Relaxed structures: Pd2Al with Pb on 4 of 8 Al sites

The cell and atoms relaxed within their starting symmetry. The learned potential PET-MAD chose the sites of any additives.

The crystal (Al4Pb4Pd16), relaxed in r2SCAN:
{"group": "P-1", "cell": {"a": 6.798, "b": 7.437, "c": 8.996, "alpha": 106.57, "beta": 106.58, "gamma": 104.38}, "sites": [["Al", "2i", 0.1727, 0.4819, 0.3941], ["Al", "2i", 0.2173, 0.4104, 0.897], ["Pb", "2i", 0.2887, 0.0599, 0.0986], ["Pb", "2i", 0.3062, 0.0265, 0.5892], ["Pd", "2i", 0.0135, 0.6581, 0.9269], ["Pd", "2i", 0.0357, 0.0074, 0.7734], ["Pd", "2i", 0.0895, 0.2992, 0.5796], ["Pd", "2i", 0.2277, 0.7548, 0.2755], ["Pd", "2i", 0.2451, 0.7152, 0.7114], ["Pd", "2i", 0.4256, 0.2847, 0.4393], ["Pd", "2i", 0.453, 0.4857, 0.2132], ["Pd", "2i", 0.4871, 0.7666, 0.0642]]}
